Relaxed structures from a DFT study of randomly placed Al atoms on Ni sites in NiAl (Pm-3m); 2.8 per 100 lattice sites, or 6% of the Ni sites

They can include metastable forms, forms that only their symmetry keeps from distorting, and reference structures, such as a clean host or a free molecule. Many lattices were held, and may come from another functional. Learned potentials proposed many of the starting structures, and made any amorphous part.

A periodic cell (112 Al and 100 Ni atoms), relaxed in PBEsol with the lattice free:
212
Lattice="-0.0019 -11.5287 5.7529 2.8732 -5.753 -11.4843 14.3781 2.8821 2.8715" pbc="T T T"
Al 4.373 -7.088 -10.125
Al 2.854 -8.647 -8.727
Ni 2.843 -5.787 -8.651
Ni 5.631 -8.648 -8.596
Ni 11.425 -5.756 -8.614
Ni 5.814 -5.714 -8.628
Al 8.68 -5.704 -8.636
Al 4.218 -13.004 -7.26
Al 7.288 -10.059 -7.333
Al 15.719 -4.201 -7.264
Al 4.257 -10.191 -7.229
Al 7.172 -7.199 -7.197
Al 12.933 -7.2 -7.19
Al 4.294 -7.055 -7.181
Al 4.301 -4.311 -7.161
Al 12.945 -4.318 -7.179
Al 10.117 -7.292 -7.112
Al 7.116 -4.258 -7.088
Al 10.181 -4.258 -7.088
Ni 8.524 -11.525 -5.751
Ni 2.973 -8.663 -5.761
Ni 8.645 -5.756 -5.816
Ni 11.493 -5.81 -5.751
Ni 14.471 -5.766 -5.769
Ni 2.842 -2.906 -5.756
Ni 2.872 -17.233 -5.742
Ni 2.858 -14.384 -5.74
Ni 5.731 -14.225 -5.74
Al 5.829 -11.592 -5.699
Ni 2.871 -11.54 -5.73
Ni 11.498 -11.506 -5.745
Al 5.716 -8.671 -5.661
Ni 8.528 -8.665 -5.733
Ni 11.538 -8.674 -5.723
Ni 14.367 -8.646 -5.739
Ni 5.757 -5.815 -5.69
Ni 2.787 -5.734 -5.705
Ni 5.715 -2.854 -5.709
Ni 8.681 -2.913 -5.741
Ni 11.557 -2.853 -5.699
Ni 14.354 -2.864 -5.67
Al 7.118 -15.756 -4.365
Al 12.903 -4.402 -4.37
Al 15.845 -1.39 -4.362
Al 12.882 -1.337 -4.358
Al 4.301 -15.808 -4.3
Al 10.074 -12.94 -4.296
Al 12.932 -12.92 -4.305
Al 10.078 -10.085 -4.308
Al 12.942 -10.091 -4.296
Al 15.793 -10.085 -4.311
Al 10.072 -7.21 -4.309
Al 12.952 -7.21 -4.307
Al 4.317 -4.308 -4.282
Al 7.196 -4.314 -4.288
Al 10.088 -4.324 -4.289
Al 15.813 -4.321 -4.277
Al 10.084 -1.437 -4.286
Al 4.22 -13.014 -4.218
Al 7.31 -13.05 -4.169
Al 4.165 -10.145 -4.166
Al 15.749 -7.247 -4.232
Al 4.228 -7.116 -4.215
Al 7.278 -7.121 -4.23
Al 1.494 -4.231 -4.204
Al 7.345 -10.097 -4.14
Ni 5.74 -8.668 -2.964
Ni 11.525 -14.379 -2.857
Ni 14.326 -14.349 -2.894
Ni 5.773 -11.546 -2.931
Ni 11.489 -11.518 -2.854
Ni 14.365 -11.511 -2.858
Ni 11.513 -8.64 -2.875
Ni 5.759 -5.758 -2.866
Ni 11.517 -5.778 -2.884
Ni 8.653 -2.898 -2.87
Ni 11.616 -2.871 -2.857
Ni 5.748 -2.783 -2.866
Ni 8.681 -14.537 -2.817
Ni 2.854 -14.404 -2.84
Ni 5.731 -14.396 -2.83
Ni 2.811 -11.566 -2.796
Ni 8.686 -11.556 -2.79
Ni 2.856 -8.658 -2.808
Ni 14.359 -8.663 -2.844
Ni 8.681 -8.604 -2.832
Ni 2.846 -5.73 -2.825
Ni 8.672 -5.733 -2.843
Ni 14.361 -5.711 -2.845
Ni 2.881 -2.85 -2.806
Al 14.321 -2.834 -2.798
Al 4.312 -12.953 -1.405
Al 7.193 -12.968 -1.401
Al 10.092 -12.981 -1.407
Al 12.939 -12.946 -1.421
Al 15.794 -12.937 -1.434
Al 1.412 -10.093 -1.409
Al 4.326 -10.109 -1.414
Al 7.188 -10.095 -1.418
Al 10.08 -10.067 -1.426
Al 12.928 -10.081 -1.421
Al 15.79 -10.085 -1.419
Al 1.4 -7.19 -1.436
Al 4.333 -7.22 -1.44
Al 7.186 -7.208 -1.44
Al 10.098 -7.188 -1.432
Al 12.939 -7.22 -1.424
Al 15.787 -7.215 -1.413
Al 15.861 -4.393 -1.362
Al 1.395 -4.316 -1.423
Al 4.327 -4.318 -1.438
Al 7.189 -4.321 -1.444
Al 10.098 -4.326 -1.442
Al 4.269 -1.475 -1.362
Al 7.258 -1.492 -1.385
Al 1.42 -1.417 -1.429
Al 10.074 -1.436 -1.444
Al 12.866 -4.411 -1.346
Al 12.843 -1.331 -1.326
Ni 14.35 -2.865 -0.074
Ni 2.842 -11.534 0.003
Ni 8.661 -11.541 -0.008
Ni 11.478 -11.486 -0.001
Ni 14.367 -11.506 0.008
Ni 5.764 -8.661 -0.011
Ni 14.365 -8.655 0.022
Ni 2.841 -8.613 -0.036
Ni 8.662 -8.605 -0.041
Ni 11.506 -8.643 0.016
Ni 2.897 -5.794 -0.046
Ni 5.76 -5.769 -0.019
Ni 8.637 -5.767 -0.015
Ni 11.488 -5.81 0.041
Ni 14.373 -5.786 0.019
Ni 2.832 -2.917 0.006
Ni 5.755 -2.884 -0.001
Ni 8.689 -2.931 -0.021
Ni 11.491 -2.887 0.013
Ni 2.89 0.05 -0.024
Ni 5.762 0.023 0.024
Ni 8.653 0.008 -0.006
Ni 14.365 0.042 0.031
Ni 11.453 0.056 0.049
Ni 5.754 -11.531 0.104
Al 4.215 -13.022 1.395
Al 7.278 -13.038 1.383
Al 1.423 -10.088 1.444
Al 10.069 -10.08 1.447
Al 4.223 -10.015 1.361
Al 7.297 -10.026 1.35
Al 1.423 -7.213 1.419
Al 4.325 -7.212 1.404
Al 7.198 -7.212 1.415
Al 10.057 -7.212 1.446
Al 1.507 -4.439 1.357
Al 10.056 -4.353 1.43
Al 4.321 -4.331 1.405
Al 7.2 -4.331 1.412
Al 12.933 -4.328 1.435
Al 4.257 -1.495 1.386
Al 7.277 -1.502 1.353
Al 10.062 -1.436 1.438
Al 12.932 -1.43 1.44
Al 10.054 1.463 1.446
Al 12.935 1.464 1.445
Al 1.419 -12.95 1.466
Al 12.938 -10.075 1.464
Al 15.774 -10.098 1.481
Al 12.935 -7.216 1.454
Al 5.762 -11.508 2.84
Ni 5.796 -8.772 2.829
Ni 5.784 -5.773 2.813
Ni 11.449 -2.921 2.821
Ni 5.794 -2.796 2.821
Ni 14.361 -11.603 2.918
Ni 2.944 -11.506 2.896
Ni 8.572 -11.527 2.879
Ni 11.489 -11.499 2.894
Ni 2.852 -8.625 2.855
Ni 8.638 -8.633 2.874
Ni 11.494 -8.649 2.886
Ni 14.366 -8.643 2.899
Ni 2.911 -5.796 2.908
Ni 8.604 -5.768 2.864
Ni 11.493 -5.772 2.864
Ni 14.361 -5.762 2.87
Ni 8.634 -2.902 2.862
Ni 14.35 -2.901 2.865
Ni 11.485 0.017 2.862
Ni 14.364 0.004 2.974
Al 4.419 -7.282 4.185
Al 12.831 -1.534 4.203
Al 1.433 -10.064 4.308
Al 10.063 -10.073 4.313
Al 12.93 -10.065 4.331
Al 7.192 -7.188 4.295
Al 10.069 -7.183 4.296
Al 12.922 -7.209 4.307
Al 7.188 -4.335 4.306
Al 10.06 -4.335 4.298
Al 12.914 -4.343 4.291
Al 4.257 -10.005 4.366
Al 7.264 -10.023 4.371
Ni 5.771 -8.619 5.741
Ni 8.668 -8.566 5.734
Ni 11.502 -5.759 5.734
Ni 14.343 -5.784 5.713
Ni 14.311 -2.832 5.687
Ni 11.484 -8.626 5.757
Ni 14.362 -8.636 5.764
Al 7.285 -9.998 7.108
Al 12.927 -7.188 7.182

A periodic cell (112 Al and 100 Ni atoms), relaxed in PBEsol with the lattice free:
212
Lattice="-2.8716 5.7638 -11.4935 2.8692 -11.5203 -5.7424 -14.3795 -2.8894 0.0017" pbc="T T T"
Al -10.141 -7.125 -15.879
Al -7.132 -7.116 -15.887
Al -4.37 -7.311 -15.758
Al -12.932 -7.199 -15.822
Al -7.205 -4.296 -15.83
Al -4.377 -4.206 -15.769
Al -1.348 -4.214 -15.774
Ni -2.851 -5.723 -14.538
Ni -11.43 -8.65 -14.379
Al -8.628 -8.669 -14.399
Ni -8.661 -5.763 -14.423
Ni -14.334 -5.734 -14.355
Ni -11.507 -5.749 -14.375
Ni -5.753 -5.714 -14.424
Ni 0.024 -5.739 -14.413
Ni -14.369 -2.901 -14.371
Ni -11.501 -2.885 -14.361
Ni -8.64 -2.88 -14.379
Ni -5.783 -2.856 -14.352
Ni -2.86 -2.862 -14.383
Al -4.273 -7.078 -13.071
Al -12.94 -7.219 -12.96
Al -1.382 -7.115 -13.007
Al -7.218 -7.018 -12.961
Al -7.2 -4.29 -12.95
Al -4.299 -4.317 -12.966
Al -1.44 -4.317 -12.96
Al -15.817 -1.478 -12.951
Al -4.3 -1.443 -12.95
Al -12.945 -10.077 -12.925
Al -10.139 -10.136 -12.854
Al -10.111 -7.151 -12.887
Al -12.942 -4.318 -12.938
Al -10.067 -4.309 -12.947
Al -12.954 -1.456 -12.947
Al -10.068 -1.455 -12.939
Al -7.19 -1.452 -12.94
Al -1.428 -1.442 -12.947
Al -7.184 1.411 -12.929
Al -4.299 1.424 -12.945
Ni -8.519 -8.635 -11.565
Ni -14.422 -0.025 -11.554
Al -2.848 -8.661 -11.478
Ni -11.524 -8.632 -11.492
Al -5.778 -8.613 -11.499
Ni -0.128 -8.611 -11.451
Ni -14.374 -5.794 -11.526
Ni -11.528 -5.794 -11.521
Ni -5.686 -5.823 -11.52
Ni -2.869 -5.794 -11.5
Ni -8.653 -5.727 -11.489
Ni -0.008 -5.731 -11.51
Ni -11.527 -2.889 -11.519
Ni -5.709 -2.894 -11.539
Ni -2.894 -2.922 -11.547
Ni -11.522 0.018 -11.543
Ni -8.605 -0.044 -11.521
Ni -5.698 0.013 -11.52
Ni -2.875 -0.013 -11.511
Ni -8.63 2.829 -11.479
Ni -14.39 2.862 -11.5
Ni -5.74 2.894 -11.49
Ni -2.879 2.88 -11.526
Ni -14.389 -2.898 -11.443
Ni -8.635 -2.895 -11.429
Ni -11.494 2.855 -11.379
Al -7.097 -4.366 -10.153
Al -7.089 -1.411 -10.163
Al -12.953 -10.059 -10.052
Al -10.063 -7.195 -10.055
Al -12.911 -4.392 -10.121
Al -10.152 -4.362 -10.111
Al -4.3 -4.289 -10.051
Al -1.428 -4.305 -10.056
Al -4.288 -1.462 -10.061
Al -1.492 -1.531 -10.149
Al -12.92 -1.407 -10.132
Al -10.159 -1.428 -10.126
Al -9.981 1.33 -10.108
Al -15.814 1.433 -10.06
Al -13.039 1.351 -10.128
Al -7.177 1.409 -10.066
Al -4.297 1.413 -10.061
Al -1.498 1.492 -10.135
Al -7.252 -10.142 -9.96
Al -10.064 -10.037 -10.045
Al -12.955 -7.199 -10.049
Al -7.278 -7.104 -9.978
Al -1.378 -7.088 -9.973
Al -4.248 4.224 -10.011
Al -4.33 -10.208 -9.91
Al -4.307 -7.044 -9.936
Ni -5.762 -8.605 -8.701
Ni -2.908 -8.602 -8.717
Ni -5.729 -0.045 -8.651
Ni -5.778 -11.574 -8.555
Ni -11.491 -11.481 -8.648
Ni -8.664 -11.54 -8.588
Ni -11.501 -8.605 -8.626
Ni -8.628 -8.616 -8.608
Ni 0.001 -8.596 -8.612
Ni -11.511 -5.762 -8.614
Ni -14.381 -5.694 -8.597
Ni -5.777 -5.708 -8.579
Ni -2.851 -5.688 -8.57
Ni 0.024 -5.71 -8.576
Ni -8.649 -5.613 -8.603
Al -14.413 -2.905 -8.596
Ni -11.576 -2.89 -8.607
Al -8.589 -2.881 -8.62
Ni -5.818 -2.88 -8.606
Ni -2.867 -2.89 -8.607
Ni -8.623 -0.203 -8.648
Ni -14.399 -0.099 -8.599
Ni -11.555 0.031 -8.649
Ni -2.746 -0.049 -8.633
Ni -2.838 2.856 -8.593
Ni -5.739 2.827 -8.54
Ni -8.731 2.866 -8.528
Al -7.214 1.301 -7.303
Al -4.227 1.333 -7.26
Al -10.084 -12.974 -7.173
Al -12.933 -10.056 -7.181
Al -10.074 -10.05 -7.197
Al -7.194 -10.061 -7.183
Al -4.326 -10.067 -7.168
Al -1.509 -9.968 -7.234
Al 1.506 -9.988 -7.237
Al -12.934 -7.192 -7.165
Al -10.061 -7.183 -7.185
Al -7.197 -7.186 -7.177
Al -4.322 -7.187 -7.178
Al -1.441 -7.174 -7.17
Al -4.315 -4.305 -7.158
Al -4.309 -1.461 -7.169
Al -10.061 1.251 -7.193
Al -12.895 -4.395 -7.085
Al -10.14 -4.363 -7.101
Al -7.13 -4.371 -7.07
Al -1.427 -4.302 -7.149
Al -1.506 -1.529 -7.075
Al -12.903 -1.392 -7.095
Al -10.144 -1.433 -7.111
Al -7.095 -1.406 -7.066
Al -1.5 1.511 -7.064
Ni -11.481 -11.484 -5.763
Ni -8.671 -11.49 -5.79
Ni -5.774 -11.504 -5.769
Ni -2.764 -11.497 -5.769
Ni 0.006 -8.666 -5.761
Ni -8.63 -8.62 -5.765
Ni -5.755 -8.624 -5.755
Ni -2.904 -8.6 -5.755
Ni -14.397 -2.891 -5.78
Ni -8.632 -2.875 -5.783
Al -0.005 -11.514 -5.747
Ni 2.801 -11.53 -5.745
Ni -11.493 -8.635 -5.743
Ni -11.498 -5.808 -5.676
Ni -8.645 -5.768 -5.722
Ni -5.737 -5.793 -5.713
Ni -2.883 -5.763 -5.742
Ni 0.005 -5.752 -5.744
Ni -11.52 -2.878 -5.702
Ni -5.733 -2.892 -5.691
Ni -2.918 -2.906 -5.678
Ni 0.005 -2.895 -5.698
Ni -14.392 0.003 -5.684
Ni -11.511 0.013 -5.669
Ni -8.61 0.01 -5.694
Ni -2.881 -0.023 -5.713
Ni -5.715 0.105 -5.701
Al -10.056 -10.07 -4.32
Al -7.21 -10.059 -4.333
Al -12.935 -7.233 -4.301
Al -10.056 -7.216 -4.292
Al -7.202 -7.202 -4.304
Al -4.319 -7.2 -4.297
Al -1.438 -7.188 -4.318
Al 1.446 -7.187 -4.325
Al -4.324 -4.352 -4.281
Al -12.95 -4.325 -4.284
Al -10.068 -4.322 -4.284
Al -7.207 -4.338 -4.291
Al -1.441 -4.339 -4.302
Al -12.959 -1.455 -4.278
Al -10.065 -1.463 -4.278
Al -7.184 -1.466 -4.275
Al -4.316 -1.449 -4.278
Al -1.444 -1.443 -4.282
Al -1.445 1.439 -4.283
Al -4.219 1.36 -4.202
Ni -11.513 -5.78 -2.867
Ni -8.639 -5.763 -2.857
Ni -5.764 -5.781 -2.86
Ni -2.871 -5.772 -2.867
Ni 0.009 -5.782 -2.886
Ni -14.389 -2.894 -2.86
Ni -11.517 -2.887 -2.861
Ni -8.631 -2.888 -2.86
Ni -5.785 -2.921 -2.879
Ni -2.878 -2.915 -2.874
Ni 0.023 -2.917 -2.902
Ni -5.722 -0.036 -2.809
Ni -2.853 -0.031 -2.73
Al -4.37 -1.557 -1.474
Al -1.375 -1.532 -1.494
Al -12.95 -4.326 -1.442
Al -10.075 -4.316 -1.446
Al -7.199 -4.33 -1.435
Al -10.076 -1.468 -1.419
Al -7.196 -1.467 -1.411

A periodic cell (112 Al and 100 Ni atoms), relaxed in PBEsol with the lattice free:
212
Lattice="-0.0088 -5.747 11.5022 -8.657 8.6345 5.7648 -11.5361 -8.6338 -2.8734" pbc="T T T"
Al -10.148 -7.27 -1.379
Al -12.997 -7.194 -1.412
Ni -8.642 -5.749 -0.118
Ni -11.532 -8.634 0.013
Ni -11.545 -5.751 0.01
Ni -14.439 -5.745 0.012
Ni -8.653 -2.875 0.014
Ni -5.72 -2.842 0.043
Ni -0.028 -0.009 0.025
Al -12.999 -7.186 1.433
Al -10.072 -7.19 1.416
Al -15.883 -4.311 1.44
Al -12.984 -4.307 1.441
Al -10.088 -4.308 1.422
Al -7.208 -4.318 1.416
Al -4.306 -4.305 1.428
Al -10.099 -1.444 1.444
Al -7.213 -1.436 1.441
Al -15.799 -1.509 1.528
Al -12.973 -1.435 1.457
Al -4.314 -1.43 1.456
Al -1.459 -1.444 1.457
Al -4.337 1.447 1.451
Ni -14.46 -5.775 2.846
Ni -8.618 -5.775 2.82
Ni -5.774 -5.764 2.776
Ni -11.532 -5.721 2.809
Ni -8.631 0.029 2.844
Ni -17.297 0.076 2.801
Ni -11.521 -8.605 2.851
Ni -8.653 -8.642 2.949
Ni -17.31 -2.889 2.901
Ni -14.412 -2.911 2.918
Ni -8.638 -2.891 2.857
Ni -5.781 -2.881 2.864
Ni -14.424 0.023 2.866
Ni -11.532 0.007 2.872
Ni -5.805 0.032 2.854
Ni -2.901 0.014 2.878
Ni -8.672 2.897 2.884
Ni -5.789 2.892 2.881
Ni -11.535 -2.889 2.964
Ni -2.896 -2.878 2.977
Al -10.152 -10.126 4.239
Al -12.928 -7.131 4.247
Al -10.15 -7.123 4.239
Al -7.135 -7.122 4.231
Al -10.001 -4.389 4.244
Al -4.41 -4.398 4.227
Al -10.02 -1.372 4.242
Al -12.877 -10.029 4.313
Al -13.056 -4.4 4.273
Al -15.873 -4.315 4.334
Al -7.221 -4.322 4.309
Al -15.874 -1.451 4.328
Al -7.223 -1.452 4.309
Al -18.748 -1.445 4.332
Al -13.033 -1.379 4.259
Al -4.408 -1.368 4.256
Al -1.406 -1.356 4.258
Al -12.948 1.432 4.336
Al -10.093 1.443 4.324
Al -4.351 1.444 4.301
Al -7.234 1.455 4.307
Al -12.949 4.325 4.342
Al -10.103 4.324 4.331
Al -7.234 4.333 4.311
Al -15.793 1.364 4.383
Ni -11.575 -11.503 5.742
Ni -11.521 -8.571 5.745
Al -11.512 -2.898 5.749
Ni -8.729 -2.881 5.747
Ni -5.739 -2.921 5.719
Al -2.89 -2.908 5.732
Ni -0.126 -2.901 5.697
Ni -5.822 0.007 5.73
Ni -5.813 2.921 5.715
Al -14.48 -8.584 5.781
Al -8.64 -8.614 5.751
Ni -14.466 -5.879 5.762
Ni -8.631 -5.87 5.762
Ni -5.778 -5.754 5.754
Ni -11.515 -5.668 5.751
Ni -17.314 -2.882 5.769
Ni -14.35 -2.876 5.757
Ni -11.519 -0.077 5.754
Ni -17.304 -0.019 5.758
Ni -14.408 -0.027 5.782
Ni -8.637 0.004 5.751
Ni -2.921 -0.041 5.821
Ni -14.398 2.866 5.761
Ni -11.526 2.88 5.767
Ni -8.663 2.882 5.759
Ni -8.702 5.741 5.811
Ni -11.535 5.764 5.78
Al -4.436 1.509 7.102
Al -12.958 -10.138 7.248
Al -10.256 -10.051 7.197
Al -4.316 -7.187 7.181
Al -12.909 -7.114 7.25
Al -13.052 -4.392 7.237
Al -15.877 -4.313 7.189
Al -7.22 -4.316 7.185
Al -18.746 -1.443 7.201
Al -15.869 -1.443 7.19
Al -7.228 -1.443 7.189
Al -4.492 -1.442 7.185
Al -15.876 1.422 7.169
Al -12.961 1.431 7.179
Al -10.093 1.438 7.187
Al -7.219 1.437 7.185
Al -10.11 4.315 7.211
Al -7.227 4.323 7.198
Al -15.992 -7.09 7.292
Al -10.145 -7.131 7.277
Al -7.129 -7.139 7.282
Al -10.002 -4.386 7.26
Al -4.405 -4.378 7.27
Al -1.404 -4.4 7.271
Al -13.017 -1.375 7.254
Al -10.024 -1.37 7.261
Ni -14.418 -8.641 8.492
Ni -11.531 -2.888 8.542
Ni -2.891 -2.813 8.549
Ni -8.65 -8.723 8.566
Ni -11.575 -8.607 8.65
Ni -2.902 -5.756 8.648
Ni -17.303 -2.87 8.633
Ni -14.384 -2.884 8.593
Ni -8.636 -2.876 8.637
Ni -5.81 -2.891 8.648
Ni -14.431 0.024 8.635
Ni -11.531 0.021 8.64
Ni -8.617 2.846 8.612
Ni -11.547 2.86 8.614
Ni -5.792 2.898 8.62
Ni -8.662 5.758 8.644
Ni -11.523 -11.516 8.707
Al -8.653 -11.474 8.652
Ni -5.717 -8.608 8.66
Ni -14.449 -5.764 8.667
Ni -8.622 -5.774 8.684
Ni -5.772 -5.751 8.711
Ni -11.53 -5.715 8.695
Ni -8.629 0.03 8.662
Ni -5.731 0.036 8.672
Ni -17.346 -5.715 8.806
Al -15.79 -7.291 10.02
Al -18.825 -4.226 10.03
Al -15.808 -4.234 10.037
Al -15.789 -1.488 10.009
Al -10.038 4.225 9.987
Al -13.018 -10.051 10.081
Al -10.184 -9.979 10.142
Al -7.121 -9.98 10.141
Al -12.995 -7.186 10.083
Al -10.092 -7.189 10.085
Al -7.213 -7.199 10.1
Al -4.317 -7.177 10.093
Al -12.969 -4.308 10.082
Al -10.095 -4.295 10.089
Al -7.225 -4.307 10.096
Al -4.327 -4.303 10.092
Al -1.481 -4.315 10.079
Al -10.114 -1.451 10.061
Al -4.411 -1.518 10.134
Al -12.957 -1.429 10.062
Al -7.229 -1.432 10.076
Al -12.969 1.448 10.07
Al -10.11 1.446 10.075
Al -7.22 1.458 10.088
Al -7.209 4.315 10.08
Ni -14.418 -8.634 11.54
Ni -11.584 -8.588 11.525
Al -17.328 -5.789 11.507
Ni -14.481 -5.775 11.491
Ni -8.667 -5.756 11.512
Ni -11.542 -5.746 11.516
Ni -5.774 -5.737 11.527
Ni -2.886 -5.737 11.521
Ni -14.364 -2.855 11.489
Ni -11.551 -2.868 11.519
Ni -8.679 -2.86 11.509
Ni -5.805 -2.883 11.546
Ni -2.898 -2.875 11.531
Ni -14.452 0.043 11.479
Ni -11.542 0.005 11.498
Ni -8.707 -0.018 11.476
Ni -5.792 -0.011 11.52
Ni -8.666 2.882 11.516
Ni -11.556 2.972 11.514
Ni -17.321 -2.812 11.601
Al -15.732 -4.282 12.93
Al -10.104 -4.301 12.947
Al -7.24 -4.291 12.94
Al -10.129 1.442 12.944
Al -7.316 1.355 12.882
Al -18.902 -4.302 12.962
Al -12.964 -4.307 12.952
Al -15.686 -1.419 12.959
Al -12.953 -1.42 12.958
Al -10.115 -1.428 12.953
Al -7.236 -1.428 12.959
Al -4.344 -1.426 12.961
Ni -11.54 -2.871 14.402
Ni -11.548 0.025 14.393
Ni -8.695 0.005 14.394
Ni -5.783 0.099 14.387
Ni -8.597 2.835 14.397
Ni -14.424 -2.871 14.452
Al -10.119 1.449 15.839
Al -7.297 1.371 15.919
